Relaxed point defects in PAs3B4 (Pmn21)

Each is one defect in a periodic cell, named by the atoms that it adds and removes. Nearby atoms may have rearranged, and its site needn't be the most stable one. Unless it was free, the lattice is the bulk crystal's, which may come from another functional.

One P vacancy (As24B32P7, charge -1), loosely relaxed in r2SCAN:
63
Lattice="6.6411 5.7506 -5.504 6.6411 -5.7506 -5.504 -6.6411 5.7506 -5.504" pbc="T T T"
B 6.643 4.814 -14.548
As 4.977 3.885 -13.765
As 8.309 3.885 -13.765
B 3.319 1.023 -11.799
B 9.966 1.021 -11.799
B 3.248 6.743 -11.807
B 6.643 0.884 -11.718
B 5.027 3.903 -11.688
B 8.26 3.903 -11.688
B 1.477 3.954 -11.653
B 1.597 9.653 -11.691
As 4.996 1.938 -11.029
As 8.29 1.938 -11.029
As 1.653 1.96 -11.016
As 3.273 4.848 -11.018
P 6.644 4.817 -11.017
As 1.586 7.728 -10.98
B 0.004 4.434 -10.885
B 0.004 4.748 -9.166
B 6.643 -0.928 -9.08
B 4.96 1.906 -8.954
B 8.327 1.908 -8.955
B 6.642 4.806 -9.04
B 3.34 -0.845 -8.928
B 9.945 -0.846 -8.926
B -1.733 1.917 -8.934
B 1.736 1.917 -8.932
B 3.322 4.915 -8.937
B -1.719 7.692 -8.935
B 1.723 7.692 -8.934
As 0.001 0.968 -8.265
P 3.351 0.995 -8.277
P 9.935 0.995 -8.278
As -1.658 3.875 -8.277
As 1.662 3.875 -8.272
As 4.98 3.865 -8.27
As 8.306 3.866 -8.272
As 0.003 6.661 -8.311
P 3.324 6.753 -8.275
As 5.013 -1.863 -8.244
As 8.272 -1.862 -8.24
As 6.645 0.925 -8.18
B 3.399 0.992 -6.302
B 6.643 -4.831 -6.18
B 5.168 -1.799 -6.152
B 0.003 0.893 -6.187
B -1.607 3.893 -6.204
B 1.61 3.892 -6.2
B 5.048 3.901 -6.185
As 4.99 -3.792 -5.514
As 3.374 -0.903 -5.513
As -1.691 1.956 -5.503
As 1.695 1.955 -5.5
As 5.059 1.977 -5.475
P 0.002 4.808 -5.527
P 6.643 4.841 -5.518
As -3.312 4.862 -5.505
As 3.316 4.861 -5.503
B 3.323 -0.835 -3.432
B -1.72 1.936 -3.429
B 1.723 1.938 -3.426
As 0.002 0.962 -2.763
P 3.322 1.003 -2.77

One P vacancy (As24B32P7, charge -2, atomic moments summing to 0.6 μB), loosely relaxed in r2SCAN:
63
Lattice="6.6411 5.7506 -5.504 6.6411 -5.7506 -5.504 -6.6411 5.7506 -5.504" pbc="T T T"
B 6.643 4.809 -14.548
As 4.978 3.88 -13.768
As 8.308 3.88 -13.768
B 3.319 1.029 -11.797
B 9.966 1.029 -11.796
B 3.284 6.763 -11.794
B 6.643 0.888 -11.723
B 5.031 3.908 -11.687
B 8.256 3.908 -11.687
B 1.608 9.644 -11.681
B 1.482 3.96 -11.65
As 4.995 1.941 -11.031
As 8.291 1.941 -11.031
As 1.654 1.958 -11.015
P 6.643 4.822 -11.018
As 3.281 4.854 -11.018
As 1.599 7.691 -11
B 0.003 4.428 -10.891
B 0.002 4.746 -9.17
B 6.643 -0.929 -9.084
B 4.954 1.903 -8.956
B 8.333 1.904 -8.956
B 6.643 4.804 -9.036
B 3.337 -0.843 -8.924
B 9.949 -0.844 -8.924
B -1.731 1.916 -8.933
B 1.735 1.917 -8.933
B 3.324 4.915 -8.933
B -1.73 7.686 -8.944
B 1.734 7.686 -8.944
As 0.002 0.968 -8.26
P 3.344 1 -8.272
P 9.943 1 -8.272
As -1.655 3.88 -8.276
As 1.659 3.88 -8.275
As 4.98 3.865 -8.268
As 8.307 3.865 -8.268
As 0.002 6.67 -8.319
P 3.323 6.759 -8.271
As 5.012 -1.858 -8.244
As 8.274 -1.858 -8.243
As 6.644 0.93 -8.185
B 3.361 1.013 -6.29
B 6.643 -4.839 -6.173
B 0.002 0.91 -6.177
B -1.606 3.897 -6.2
B 1.609 3.897 -6.199
B 5.036 3.894 -6.177
B 5.164 -1.792 -6.146
As 4.991 -3.794 -5.511
As 3.365 -0.896 -5.514
As -1.678 1.948 -5.508
As 1.682 1.948 -5.508
As 5.046 1.941 -5.497
P 0.002 4.81 -5.534
P 6.643 4.819 -5.521
As -3.319 4.862 -5.507
As 3.322 4.862 -5.507
B 3.321 -0.835 -3.43
B -1.718 1.935 -3.426
B 1.721 1.934 -3.426
As 0.002 0.964 -2.758
P 3.322 1.008 -2.767

One As vacancy (As23B32P8, charge -3, atomic moments summing to 1.1 μB), relaxed in r2SCAN:
63
Lattice="6.6411 5.7506 -5.504 6.6411 -5.7506 -5.504 -6.6411 5.7506 -5.504" pbc="T T T"
B 6.645 4.772 -14.54
As 4.986 3.84 -13.754
As 8.305 3.854 -13.762
P 3.328 6.706 -13.749
B 3.426 0.913 -11.847
B 9.969 0.998 -11.773
B 1.599 4.121 -11.77
B 3.336 6.719 -11.771
B 6.637 0.879 -11.66
B 5.036 3.853 -11.661
B 8.237 3.876 -11.677
B 1.597 9.603 -11.66
As 4.943 1.903 -10.999
As 8.298 1.915 -11.003
P 0.018 4.775 -11.018
As 3.303 4.808 -11.008
P 6.637 4.781 -11.009
As 1.657 7.637 -11.003
B 6.644 -0.986 -9.033
B 0.013 4.759 -9.037
B 6.644 4.766 -9.034
B 3.317 -0.858 -8.919
B 9.964 -0.878 -8.921
B -1.701 1.876 -8.916
B 1.73 1.87 -8.903
B 4.907 1.876 -8.917
B 8.365 1.875 -8.913
B 3.312 4.87 -8.922
B -1.721 7.636 -8.93
B 1.724 7.629 -8.913
As 4.976 -1.907 -8.25
As 0.057 0.945 -8.281
P 3.277 0.983 -8.263
As -1.654 3.84 -8.258
As 1.667 3.786 -8.292
As 4.972 3.839 -8.257
As 8.305 -1.892 -8.228
As 6.64 0.918 -8.234
As 8.306 3.839 -8.245
P -3.312 6.709 -8.244
As 0.003 6.666 -8.241
P 3.325 6.708 -8.249
B 3.326 0.958 -6.283
B 6.527 -4.974 -6.223
B 5.056 -1.899 -6.158
B -0.007 0.86 -6.175
B 6.624 0.863 -6.151
B -1.607 3.872 -6.166
B 1.599 3.88 -6.18
B 5.03 3.857 -6.169
As 5.032 -3.853 -5.495
As 3.324 -0.938 -5.499
As -1.647 1.912 -5.506
As 1.659 1.896 -5.502
As 4.966 1.908 -5.503
P 0 4.793 -5.505
As 3.319 4.836 -5.498
P 6.637 4.781 -5.511
As -3.339 4.852 -5.5
B 3.323 -0.879 -3.42
B -1.711 1.884 -3.422
B 1.727 1.875 -3.417
As 0.008 0.919 -2.722

One As vacancy (As23B32P8, charge -2, atomic moments summing to 0.6 μB), loosely relaxed in r2SCAN:
63
Lattice="6.6411 5.7506 -5.504 6.6411 -5.7506 -5.504 -6.6411 5.7506 -5.504" pbc="T T T"
B 6.639 4.607 -14.613
As 4.997 3.876 -13.763
As 8.284 3.876 -13.764
P 3.348 6.727 -13.765
B 3.312 0.98 -11.786
B 9.973 0.98 -11.782
B 3.321 6.73 -11.786
B 6.642 0.873 -11.667
B 1.595 3.857 -11.674
B 5.043 3.866 -11.679
B 8.24 3.868 -11.68
B 1.601 9.615 -11.679
As 1.656 1.902 -10.973
As 4.978 1.907 -11.001
As 8.307 1.908 -11.002
P 0.001 4.787 -11.003
As 3.319 4.821 -11.001
P 6.641 4.795 -11.012
As 1.665 7.663 -10.996
P 0.001 10.528 -10.994
B 6.642 -0.983 -9.03
B 1.869 1.966 -8.98
B 0 4.771 -9.021
B 6.641 4.751 -9.022
B 3.32 -0.868 -8.914
B 9.962 -0.866 -8.913
B -1.814 1.931 -8.948
B 4.922 1.869 -8.915
B 8.368 1.872 -8.918
B 3.316 4.888 -8.911
B -1.734 7.649 -8.912
B 1.736 7.649 -8.911
As 8.304 -1.904 -8.25
As 6.647 0.929 -8.251
P 3.305 0.974 -8.263
As -1.654 3.811 -8.258
As 1.66 3.821 -8.26
As 4.97 3.831 -8.251
As 8.313 3.832 -8.252
P 3.33 6.722 -8.252
As 4.981 -1.905 -8.248
As 0.001 6.691 -8.25
B 3.32 0.98 -6.283
B 6.643 -4.884 -6.163
B 5.048 -1.894 -6.167
B 6.642 0.877 -6.162
B -1.599 3.86 -6.179
B 1.6 3.859 -6.179
B 5.042 3.867 -6.176
B -0.005 0.872 -6.04
As 4.994 -3.852 -5.459
As 3.323 -0.929 -5.499
As -1.645 1.9 -5.519
As 1.643 1.898 -5.524
As 4.978 1.914 -5.493
As -3.318 4.821 -5.499
P 0.001 4.779 -5.51
As 3.319 4.821 -5.497
B 3.326 -0.868 -3.411
B -1.723 1.899 -3.422
B 1.725 1.896 -3.423
P 3.319 0.968 -2.751
As 0.002 0.93 -2.749

One B vacancy (As24B31P8, charge -3), loosely relaxed in r2SCAN:
63
Lattice="6.6411 5.7506 -5.504 6.6411 -5.7506 -5.504 -6.6411 5.7506 -5.504" pbc="T T T"
B 6.619 4.792 -14.52
As 4.972 3.845 -13.759
As 8.301 3.869 -13.765
B 3.295 0.994 -11.805
B 9.969 0.99 -11.786
B 3.317 6.731 -11.785
B 6.633 0.879 -11.675
B 1.598 3.837 -11.698
B 5.031 3.86 -11.673
B 8.239 3.869 -11.678
B 1.599 9.619 -11.667
As 4.968 1.901 -11.003
As 8.299 1.91 -11.006
P 0.012 4.779 -11.008
As 3.305 4.821 -10.998
P 6.633 4.786 -11.011
As 1.657 7.659 -11.001
As 1.662 1.903 -10.913
B 6.639 -0.972 -9.036
B 0.024 4.781 -9.019
B 6.641 4.757 -9.031
B 3.35 -0.868 -8.902
B 9.958 -0.865 -8.924
B -1.734 1.863 -8.905
B 4.923 1.866 -8.908
B 8.361 1.879 -8.918
B 3.299 4.903 -8.904
B -1.733 7.646 -8.923
B 1.718 7.651 -8.914
As 4.989 -1.926 -8.258
As 8.302 -1.905 -8.26
As 6.648 0.94 -8.254
As 0.032 0.982 -8.269
P 9.953 0.972 -8.262
As -1.653 3.838 -8.264
As 1.672 3.78 -8.279
As 4.964 3.842 -8.261
As -0.009 6.684 -8.255
P 3.331 6.73 -8.261
P 3.34 0.957 -8.249
As 8.307 3.839 -8.25
B 3.344 0.966 -6.297
B 6.666 -4.871 -6.187
B 5.048 -1.895 -6.171
B -0.027 0.857 -6.187
B 6.642 0.872 -6.168
B -1.603 3.864 -6.177
B 1.597 3.892 -6.198
B 5.039 3.865 -6.175
As 4.998 -3.851 -5.492
As 3.326 -0.928 -5.498
As -1.654 1.902 -5.504
As 1.652 1.91 -5.518
As 4.979 1.907 -5.497
As -3.316 4.838 -5.495
P 0.002 4.789 -5.512
As 3.313 4.827 -5.506
P 6.636 4.797 -5.5
B 3.323 -0.877 -3.415
B -1.703 1.883 -3.422
B 1.715 1.885 -3.443
P 3.316 0.965 -2.761
As 0.003 0.916 -2.75

One B vacancy (As24B31P8, charge -2, atomic moments summing to 0.6 μB), loosely relaxed in r2SCAN:
63
Lattice="6.6411 5.7506 -5.504 6.6411 -5.7506 -5.504 -6.6411 5.7506 -5.504" pbc="T T T"
B 6.61 4.771 -14.527
As 4.966 3.829 -13.758
As 8.292 3.851 -13.764
P 3.325 6.715 -13.76
B 3.29 0.994 -11.808
B 9.972 0.991 -11.784
B 3.32 6.729 -11.784
B 6.632 0.878 -11.674
B 1.6 3.841 -11.699
B 5.029 3.86 -11.675
B 8.238 3.864 -11.68
B 1.599 9.618 -11.67
As 4.96 1.904 -11.01
As 8.298 1.909 -11.009
P 0.012 4.777 -11.007
As 3.307 4.823 -10.997
P 6.633 4.781 -11.01
As 1.657 7.66 -11.005
As 1.656 1.91 -10.925
B 6.633 -0.967 -9.038
B 0.036 4.764 -9.021
B 6.643 4.764 -9.034
B 3.312 -0.858 -8.918
B 9.957 -0.868 -8.925
B -1.71 1.87 -8.918
B 4.896 1.894 -8.924
B 8.358 1.89 -8.924
B 3.309 4.916 -8.907
B -1.734 7.634 -8.924
B 1.718 7.643 -8.92
As 4.981 -1.903 -8.254
As 8.3 -1.902 -8.258
As 0.048 0.929 -8.256
As -1.641 3.833 -8.262
As 1.712 3.79 -8.265
As 4.97 3.854 -8.259
As -0.001 6.672 -8.253
P 3.335 6.739 -8.259
P 3.349 0.949 -8.216
As 6.638 0.935 -8.248
As 8.311 3.844 -8.25
B 3.333 0.97 -6.276
B 6.666 -4.871 -6.19
B 5.046 -1.89 -6.17
B -0.021 0.849 -6.182
B 6.639 0.869 -6.166
B -1.602 3.863 -6.177
B 1.605 3.894 -6.191
B 5.039 3.868 -6.176
As 5.002 -3.848 -5.499
As 3.321 -0.932 -5.498
As -1.654 1.905 -5.507
As 1.644 1.914 -5.512
As 4.98 1.912 -5.497
As -3.322 4.84 -5.504
P 0.001 4.789 -5.512
As 3.316 4.83 -5.503
P 6.634 4.797 -5.505
B 3.329 -0.88 -3.416
B -1.711 1.902 -3.424
B 1.714 1.888 -3.438
As 0.001 0.926 -2.752
P 3.316 0.959 -2.766

One interstitial P atom (As24B32P9, charge +1), loosely relaxed in r2SCAN:
65
Lattice="6.6411 5.7506 -5.504 6.6411 -5.7506 -5.504 -6.6411 5.7506 -5.504" pbc="T T T"
B 6.606 4.767 -14.526
As 4.941 3.826 -13.765
As 8.273 3.855 -13.759
P 3.389 6.704 -13.744
B 10.075 0.93 -11.817
B 3.191 0.952 -11.827
B 3.283 6.798 -11.78
B 8.228 3.839 -11.682
B 1.539 3.864 -11.666
B 4.887 3.926 -11.699
B 1.572 9.631 -11.668
B 6.845 0.758 -11.598
As 1.524 1.892 -10.995
As 8.521 1.874 -11.04
P 4.17 2.275 -10.952
P 6.58 4.731 -10.999
As 3.213 4.929 -11
As 1.621 7.698 -10.989
As 6.185 1.992 -10.099
B 4.279 2.218 -9.102
B 6.669 -1.121 -9.032
B 6.589 4.746 -9.028
B -0.043 4.783 -9.007
B 3.305 -0.874 -8.926
B 9.949 -0.888 -8.914
B -1.705 1.875 -8.92
B 1.612 1.869 -8.912
B 8.503 1.854 -8.92
B 3.227 4.954 -8.919
B -1.753 7.617 -8.903
B 1.674 7.667 -8.903
As -1.689 3.831 -8.251
As 1.61 3.842 -8.253
P 3.287 6.756 -8.264
As 8.32 -1.983 -8.242
As 4.956 -1.919 -8.246
As 6.868 0.729 -8.236
As -0.051 0.914 -8.231
P 3.193 0.943 -8.236
As 8.271 3.816 -8.244
As 4.862 3.949 -8.224
As -0.034 6.694 -8.18
B 3.291 0.959 -6.268
B 6.582 -4.898 -6.186
B 5.006 -1.9 -6.168
B -0.04 0.833 -6.16
B 6.618 0.881 -6.161
B 1.606 3.794 -6.175
B 5.005 3.842 -6.156
B -1.61 3.862 -6.175
As 5.002 -3.857 -5.498
P 6.592 -0.965 -5.494
As 3.29 -0.945 -5.498
As -1.68 1.911 -5.492
As 1.634 1.858 -5.496
As 4.956 1.892 -5.513
P 0.036 4.691 -5.49
As -3.326 4.829 -5.49
As 3.308 4.792 -5.491
P 6.604 4.78 -5.504
B 3.286 -0.906 -3.412
B 1.7 1.834 -3.429
B -1.75 1.888 -3.426
P 3.279 0.93 -2.771
As -0.036 0.917 -2.749

One interstitial P atom (As24B32P9, charge +3), loosely relaxed in r2SCAN:
65
Lattice="6.6411 5.7506 -5.504 6.6411 -5.7506 -5.504 -6.6411 5.7506 -5.504" pbc="T T T"
B 6.644 4.773 -14.528
As 4.995 3.836 -13.758
As 8.3 3.862 -13.736
P 1.661 5.767 -12.252
B 3.325 0.984 -11.787
B 9.957 0.968 -11.761
B 3.346 6.737 -11.803
B 6.644 0.86 -11.658
B 1.572 3.845 -11.671
B 5.097 3.828 -11.7
B 8.24 3.861 -11.659
B 1.591 9.688 -11.7
As 1.661 1.867 -10.976
As 4.984 1.892 -11.004
As 8.297 1.902 -11.005
P 6.652 4.778 -10.999
As 3.447 4.762 -10.902
As 1.673 7.809 -10.899
B 6.616 -1.002 -9.04
B -0.004 4.766 -8.978
B 6.63 4.767 -9.026
B 3.313 -0.874 -8.914
B 9.984 -0.886 -8.918
B -1.674 1.904 -8.939
B 1.711 1.876 -8.907
B 4.854 1.917 -8.937
B 8.366 1.909 -8.921
B -1.72 7.63 -8.907
B 3.311 4.875 -8.849
B 1.717 7.643 -8.847
As 8.301 -1.981 -8.326
As 4.957 -1.915 -8.251
P 3.306 0.96 -8.251
As 6.575 0.954 -8.325
P 10.014 0.992 -8.314
As 8.299 3.861 -8.257
P -3.316 6.697 -8.25
As 0 0.925 -8.245
As -1.675 3.838 -8.245
As 1.654 3.825 -8.233
As 4.979 3.843 -8.236
As -0.008 6.678 -8.233
P 3.323 6.718 -8.231
B 3.322 0.966 -6.28
B 6.628 -4.864 -6.173
B 4.973 -1.917 -6.185
B 6.599 0.842 -6.167
B -0.005 0.855 -6.169
B 1.596 3.847 -6.156
B -1.618 3.862 -6.171
B 5.044 3.869 -6.161
As 4.977 -3.854 -5.499
As 3.3 -0.933 -5.488
As -1.617 1.92 -5.468
As 1.658 1.887 -5.495
As 4.944 1.931 -5.471
As -3.314 4.836 -5.484
P -0.007 4.766 -5.51
As 3.311 4.808 -5.497
P 6.629 4.811 -5.493
P 6.519 -1.038 -5.433
B 3.323 -0.88 -3.412
B 1.716 1.808 -3.435
B -1.722 1.879 -3.402
As -0.012 0.914 -2.738

One interstitial P atom (As24B32P9, charge -1), loosely relaxed in r2SCAN:
65
Lattice="6.6411 5.7506 -5.504 6.6411 -5.7506 -5.504 -6.6411 5.7506 -5.504" pbc="T T T"
B 6.627 4.744 -14.564
As 4.99 3.8 -13.816
As 8.301 3.833 -13.771
B 3.456 6.974 -11.946
B 3.289 0.989 -11.769
B 5.237 3.795 -11.81
B 6.642 0.898 -11.659
B 9.931 0.97 -11.748
B 8.307 3.879 -11.694
B 1.582 9.602 -11.676
B 1.396 3.738 -11.599
As 4.245 5.321 -11.071
As 1.589 1.83 -10.975
As 4.957 1.924 -11.006
As 8.281 1.937 -11.013
P 6.746 4.761 -11.035
As 1.694 7.606 -11.019
P 2.318 4.879 -10.416
B 6.588 4.744 -9.059
B 6.621 -0.977 -8.979
B -0.059 4.756 -9.01
B 3.304 -0.88 -8.923
B 9.954 -0.868 -8.878
B 1.669 1.833 -8.887
B -1.719 1.905 -8.948
B 4.891 1.867 -8.922
B 8.33 1.898 -8.944
B -1.744 7.603 -8.941
B 1.711 7.618 -8.929
B 3.107 4.752 -8.701
P 9.959 1.017 -8.326
As 4.904 3.813 -8.259
As -0.017 6.67 -8.251
As 4.942 -1.917 -8.235
As 8.289 -1.904 -8.176
As -0.036 0.889 -8.243
P 3.294 0.946 -8.247
As 6.62 0.926 -8.237
As 8.26 3.842 -8.246
As -1.715 3.869 -8.235
P 3.273 6.671 -8.214
As 1.509 3.737 -8.064
B 3.318 0.974 -6.267
B 6.583 -4.937 -6.178
B 4.942 -1.892 -6.17
B 6.633 0.836 -6.163
B 0.026 0.886 -6.161
B 5.009 3.828 -6.168
B -1.59 4.002 -6.16
B 1.527 3.831 -6.035
As 4.96 -3.851 -5.51
P 6.497 -1.011 -5.495
As 3.303 -0.929 -5.491
As 4.983 1.878 -5.509
As -1.592 2.089 -5.517
P 6.604 4.749 -5.522
As -3.347 4.841 -5.493
As 3.283 4.801 -5.466
As 1.664 1.892 -5.444
P -0.006 4.846 -5.444
B 3.269 -0.877 -3.407
B -1.761 1.868 -3.43
B 1.692 1.877 -3.37
As -0.043 0.903 -2.758
P 3.291 0.956 -2.737

One interstitial P atom (As24B32P9, charge -3), loosely relaxed in r2SCAN:
65
Lattice="6.6411 5.7506 -5.504 6.6411 -5.7506 -5.504 -6.6411 5.7506 -5.504" pbc="T T T"
B 6.738 4.321 -14.71
As 8.38 3.691 -13.784
As 5.011 3.833 -13.801
B 3.358 1.011 -11.861
B 10.007 0.969 -11.786
B 3.317 6.758 -11.805
B 6.673 0.872 -11.714
B 1.649 3.941 -11.742
B 5.077 3.874 -11.717
B 8.251 3.852 -11.703
B 1.625 9.574 -11.749
As 5.021 1.903 -11.051
As 1.793 2.036 -11.08
B 0.117 0.801 -10.958
As 8.312 1.901 -11.033
P 6.653 4.808 -11.008
As 3.363 4.864 -11.045
As 1.658 7.645 -11.012
P 0.715 0.506 -9.182
B 6.657 -0.967 -9.057
B 0 4.738 -9.059
B 9.985 -0.839 -8.962
B 4.989 1.872 -8.963
B 8.284 1.889 -8.958
B 1.982 1.976 -9.035
B 6.649 4.802 -9.049
B 3.365 4.878 -8.95
B -1.724 7.604 -8.963
B 3.332 -0.852 -8.939
B -1.984 2.075 -8.896
B 1.779 7.525 -8.929
As 5.001 -1.89 -8.256
As 8.329 -1.878 -8.311
As 6.644 0.932 -8.277
P 3.429 0.988 -8.302
P 9.842 1.011 -8.28
As 1.682 3.829 -8.294
As 5.001 3.824 -8.315
As 8.303 3.843 -8.309
As -1.716 3.942 -8.258
As 0.016 6.646 -8.29
P 3.382 6.674 -8.256
As -0.826 0.846 -7.799
B 3.324 0.965 -6.33
B 5.024 3.804 -6.253
B 5.073 -1.893 -6.175
B 6.639 0.867 -6.188
B -1.626 3.929 -6.178
B 1.608 3.877 -6.216
B -0.054 0.964 -6.003
As 1.667 1.935 -5.554
P 6.635 4.595 -5.572
P 6.657 -0.968 -5.532
As 3.329 -0.928 -5.541
As 4.969 1.877 -5.534
P 0.003 4.799 -5.535
As 3.34 4.819 -5.539
As -3.355 4.875 -5.518
As 5.008 -3.845 -5.417
As -1.709 1.992 -5.419
B 3.28 -0.814 -3.459
B 1.714 1.919 -3.467
B -1.709 1.909 -3.373
P 3.299 0.989 -2.817
As 0.015 0.955 -2.731

One interstitial P atom (As24B32P9, charge +2, atomic moments summing to 0.5 μB), loosely relaxed in r2SCAN:
65
Lattice="6.6411 5.7506 -5.504 6.6411 -5.7506 -5.504 -6.6411 5.7506 -5.504" pbc="T T T"
B 6.643 4.775 -14.532
As 4.995 3.839 -13.761
As 8.302 3.865 -13.738
P 1.702 5.771 -12.057
B 3.335 0.984 -11.791
B 9.953 0.966 -11.769
B 3.376 6.742 -11.839
B 6.644 0.855 -11.662
B 1.549 3.825 -11.66
B 5.138 3.822 -11.699
B 8.246 3.866 -11.664
B 1.596 9.708 -11.699
As 1.656 1.856 -10.988
As 4.99 1.891 -11.007
As 8.296 1.905 -11.003
P 6.673 4.779 -11.001
As 3.479 4.703 -10.904
As 1.636 7.829 -10.902
B 6.623 -0.991 -9.03
B -1.68 1.902 -8.957
B -0.014 4.764 -8.992
B 6.636 4.767 -9.028
B 3.316 -0.869 -8.917
B 9.979 -0.879 -8.916
B 1.71 1.874 -8.915
B 4.87 1.906 -8.942
B 8.362 1.905 -8.918
B 3.322 4.873 -8.862
B -1.725 7.634 -8.913
B 1.715 7.648 -8.858
As 8.301 -1.958 -8.303
P 3.306 0.965 -8.256
As 6.585 0.956 -8.302
P 10.017 0.998 -8.315
As 8.302 3.862 -8.258
P -3.319 6.704 -8.255
As 4.958 -1.91 -8.25
As -0.002 0.928 -8.249
As -1.675 3.835 -8.247
As 1.654 3.829 -8.244
As 4.984 3.838 -8.238
As -0.011 6.675 -8.239
P 3.322 6.717 -8.24
B 3.306 0.965 -6.281
B 6.618 -4.875 -6.177
B 4.949 -1.922 -6.178
B 6.568 0.845 -6.182
B -0.004 0.856 -6.171
B 1.596 3.848 -6.162
B -1.617 3.856 -6.171
B 5.042 3.865 -6.164
As 4.975 -3.857 -5.512
As 3.29 -0.933 -5.49
As -1.625 1.912 -5.466
As 1.651 1.888 -5.497
As 4.932 1.926 -5.479
As -3.303 4.845 -5.489
P -0.005 4.765 -5.504
As 3.312 4.809 -5.496
P 6.619 4.81 -5.497
P 6.491 -1.052 -5.445
B 3.322 -0.876 -3.414
B 1.714 1.831 -3.433
B -1.721 1.882 -3.401
As -0.008 0.915 -2.743

One interstitial P atom (As24B32P9, charge -2, atomic moments summing to 0.4 μB), loosely relaxed in r2SCAN:
65
Lattice="6.6411 5.7506 -5.504 6.6411 -5.7506 -5.504 -6.6411 5.7506 -5.504" pbc="T T T"
B 6.762 4.393 -14.682
As 8.392 3.708 -13.773
As 5.013 3.831 -13.799
B 3.367 1.001 -11.864
B 10.005 0.971 -11.786
B 3.32 6.754 -11.804
B 6.675 0.87 -11.712
B 1.649 3.94 -11.747
B 5.072 3.866 -11.717
B 8.256 3.852 -11.698
B 1.623 9.577 -11.742
As 5.025 1.899 -11.051
As 1.81 2.031 -11.095
B 0.101 0.829 -11.001
As 8.314 1.899 -11.03
P 6.654 4.797 -11.01
As 3.36 4.855 -11.045
As 1.663 7.642 -11.016
P 0.688 0.576 -9.209
B 6.659 -0.973 -9.056
B 0.006 4.748 -9.059
B 6.645 4.788 -9.05
B 9.984 -0.842 -8.961
B 4.986 1.864 -8.965
B 8.279 1.888 -8.957
B 1.992 1.959 -9.036
B -1.717 7.604 -8.964
B 3.349 -0.872 -8.939
B -1.997 2.084 -8.894
B 3.353 4.864 -8.95
B 1.78 7.539 -8.932
As 5.007 -1.905 -8.253
As 8.329 -1.881 -8.312
As 6.64 0.927 -8.277
P 3.434 0.971 -8.292
P 9.83 1.012 -8.278
As 1.677 3.825 -8.287
As 4.994 3.815 -8.313
As 8.299 3.844 -8.303
As -1.714 3.949 -8.254
As 0.02 6.653 -8.285
P 3.374 6.67 -8.256
As -0.858 0.833 -7.808
B 3.326 0.97 -6.323
B 5.065 -1.89 -6.173
B 6.641 0.868 -6.191
B 5.022 3.805 -6.25
B -1.618 3.922 -6.176
B 1.61 3.878 -6.212
B -0.049 0.947 -6.017
As 1.668 1.933 -5.552
P 6.634 4.615 -5.576
P 6.661 -0.966 -5.533
As 3.327 -0.926 -5.534
As 4.975 1.878 -5.532
P 0.008 4.798 -5.532
As 3.341 4.819 -5.536
As -3.347 4.863 -5.519
As 4.991 -3.831 -5.416
As -1.702 1.986 -5.422
B 3.279 -0.816 -3.456
B 1.714 1.913 -3.467
B -1.709 1.896 -3.375
P 3.303 0.989 -2.817
As 0.009 0.941 -2.73

One interstitial As atom (As25B32P8, charge +1), loosely relaxed in r2SCAN:
65
Lattice="6.6411 5.7506 -5.504 6.6411 -5.7506 -5.504 -6.6411 5.7506 -5.504" pbc="T T T"
B 6.452 4.754 -14.533
As 8.04 3.623 -13.714
As 4.859 3.851 -13.735
B 9.94 0.984 -11.778
B 3.382 1.122 -11.831
B 3.289 6.744 -11.783
B 6.643 0.882 -11.659
B 1.59 3.862 -11.677
B 8.225 3.88 -11.655
B 5.039 3.96 -11.673
B 1.327 9.509 -11.598
As 1.641 1.894 -11
As 8.295 1.918 -10.986
As 5.029 2.048 -11
As 3.299 4.844 -10.995
P 6.645 4.836 -10.992
As 1.585 7.585 -10.991
As 2.011 -0.829 -10.047
B 6.67 -0.99 -9.025
B 3.856 -0.552 -9.039
B -0.023 4.734 -9.047
B 6.65 4.818 -9.011
B 9.9 -0.861 -8.916
B -1.737 1.862 -8.929
B 1.723 1.892 -8.921
B 8.351 1.909 -8.894
B 4.969 1.998 -8.915
B 3.307 4.891 -8.928
B 1.645 7.503 -8.927
B -1.743 7.645 -8.926
As 6.639 0.938 -8.253
P 9.939 0.97 -8.252
As -1.655 3.806 -8.29
As 1.658 3.855 -8.255
As 4.973 3.914 -8.259
As 5.031 -1.931 -8.221
As 8.297 -1.896 -8.24
As -0.017 0.919 -8.239
P 3.392 1.107 -8.221
As 8.292 3.871 -8.178
As -0.065 6.614 -8.241
P 3.293 6.709 -8.249
B 3.309 0.992 -6.256
B -1.416 3.774 -6.253
B 6.59 -4.892 -6.172
B 5.022 -1.898 -6.154
B 6.59 0.834 -6.173
B -0.002 0.894 -6.157
B 4.877 3.846 -6.202
B 1.635 3.873 -6.186
As 4.956 -3.847 -5.502
P 6.619 -0.99 -5.507
As 3.306 -0.922 -5.503
As -1.681 1.898 -5.496
As 1.648 1.932 -5.499
As 4.955 1.906 -5.495
P 0.095 4.772 -5.505
As 3.265 4.83 -5.495
P 6.382 4.751 -5.536
As -2.558 5.161 -5.482
B 3.311 -0.87 -3.379
B -1.756 1.89 -3.426
B 1.704 1.909 -3.417
P 3.311 0.99 -2.772
As -0.013 0.956 -2.745
